Relaxed structures: NbSi

In NbSi, one Nb atom in 16 was replaced by V or Ta. All runs used one cell of 32 atoms, in which the atoms and the lattice relaxed.

NbSi (P213), relaxed in HSE06:
{"group": "P2_13", "cell": {"a": 5.023}, "sites": [["Nb", "4a", 0.1392, 0.8608, 0.3608], ["Si", "4a", 0.1529, 0.6529, 0.8471]]}

V substituting for Nb in NbSi (P213), 1 in 16, relaxed in r2SCAN:
{"group": "R3", "cell": {"a": 14.233, "c": 8.678}, "sites": [["Nb", "9b", 0.0009, 0.5012, 0.3914], ["Nb", "9b", 0.0445, 0.2025, 0.2051], ["Nb", "9b", 0.0464, 0.7035, 0.2043], ["Nb", "9b", 0.1291, 0.0103, 0.8698], ["Nb", "9b", 0.1566, 0.4529, 0.2024], ["Si", "3a", 0, 0, 0.1021], ["Si", "9b", 0.0191, 0.8897, 0.6257], ["Si", "9b", 0.0199, 0.3843, 0.6349], ["Si", "9b", 0.0324, 0.8151, 0.9693], ["Si", "9b", 0.1664, 0.3335, 0.4307], ["Si", "9b", 0.1868, 0.7129, 0.9712], ["V", "3a", 0, 0, 0.3838]]}

V substituting for Nb in NbSi (P213), 1 in 16, relaxed in PBEsol:
{"group": "R3", "cell": {"a": 14.145, "c": 8.622}, "sites": [["Nb", "9b", 0.001, 0.5013, 0.3923], ["Nb", "9b", 0.0448, 0.2023, 0.2048], ["Nb", "9b", 0.0467, 0.7033, 0.204], ["Nb", "9b", 0.1293, 0.0108, 0.8694], ["Nb", "9b", 0.1562, 0.4526, 0.2021], ["Si", "3a", 0, 0, 0.1021], ["Si", "9b", 0.019, 0.8895, 0.6256], ["Si", "9b", 0.0199, 0.3841, 0.6348], ["Si", "9b", 0.0324, 0.8153, 0.9694], ["Si", "9b", 0.1664, 0.3335, 0.431], ["Si", "9b", 0.1867, 0.7129, 0.971], ["V", "3a", 0, 0, 0.3844]]}

V substituting for Nb in NbSi (P213), 1 in 16, relaxed in HSE06:
{"group": "R3", "cell": {"a": 14.173, "c": 8.644}, "sites": [["Nb", "9b", 0.0006, 0.5008, 0.3907], ["Nb", "9b", 0.0447, 0.2025, 0.2053], ["Nb", "9b", 0.0462, 0.7036, 0.2042], ["Nb", "9b", 0.129, 0.01, 0.87], ["Nb", "9b", 0.1568, 0.4533, 0.2026], ["Si", "3a", 0, 0, 0.1026], ["Si", "9b", 0.0189, 0.8887, 0.6266], ["Si", "9b", 0.0195, 0.3845, 0.635], ["Si", "9b", 0.0326, 0.8152, 0.9685], ["Si", "9b", 0.1666, 0.3338, 0.4307], ["Si", "9b", 0.1868, 0.7135, 0.9711], ["V", "3a", 0, 0, 0.3838]]}

Ta substituting for Nb in NbSi (P213), 1 in 16, relaxed in r2SCAN:
{"group": "R3", "cell": {"a": 14.263, "c": 8.731}, "sites": [["Nb", "9b", 0.0464, 0.7035, 0.2035], ["Nb", "9b", 0.0464, 0.2034, 0.2037], ["Nb", "9b", 0.1297, 0.0096, 0.8702], ["Nb", "9b", 0.1573, 0.4539, 0.2031], ["Nb", "9b", 0.1667, 0.8332, 0.7228], ["Si", "3a", 0, 0, 0.0969], ["Si", "9b", 0.0188, 0.8842, 0.6343], ["Si", "9b", 0.0188, 0.3842, 0.6343], ["Si", "9b", 0.0323, 0.8146, 0.9677], ["Si", "9b", 0.1667, 0.3335, 0.4301], ["Si", "9b", 0.1854, 0.7173, 0.9678], ["Ta", "3a", 0, 0, 0.3904]]}

Ta substituting for Nb in NbSi (P213), 1 in 16, relaxed in PBEsol:
{"group": "R3", "cell": {"a": 14.173, "c": 8.677}, "sites": [["Nb", "9b", 0.0466, 0.7033, 0.2032], ["Nb", "9b", 0.0467, 0.2032, 0.2034], ["Nb", "9b", 0.13, 0.0101, 0.87], ["Nb", "9b", 0.1569, 0.4537, 0.2029], ["Nb", "9b", 0.1667, 0.8332, 0.7235], ["Si", "3a", 0, 0, 0.097], ["Si", "9b", 0.0186, 0.3841, 0.6342], ["Si", "9b", 0.0186, 0.8839, 0.6346], ["Si", "9b", 0.0324, 0.8148, 0.9676], ["Si", "9b", 0.1667, 0.3334, 0.4303], ["Si", "9b", 0.1852, 0.7174, 0.9677], ["Ta", "3a", 0, 0, 0.3913]]}

Ta substituting for Nb in NbSi (P213), 1 in 16, relaxed in HSE06:
{"group": "R3", "cell": {"a": 14.205, "c": 8.697}, "sites": [["Nb", "9b", 0.0463, 0.7036, 0.2035], ["Nb", "9b", 0.0464, 0.2036, 0.2037], ["Nb", "9b", 0.1296, 0.0094, 0.8703], ["Nb", "9b", 0.1575, 0.454, 0.2032], ["Nb", "9b", 0.1667, 0.8332, 0.7225], ["Si", "3a", 0, 0, 0.0969], ["Si", "9b", 0.0186, 0.8838, 0.6348], ["Si", "9b", 0.0186, 0.3841, 0.6342], ["Si", "9b", 0.0324, 0.8147, 0.9676], ["Si", "9b", 0.1667, 0.3335, 0.4303], ["Si", "9b", 0.1852, 0.7175, 0.9675], ["Ta", "3a", 0, 0, 0.3906]]}
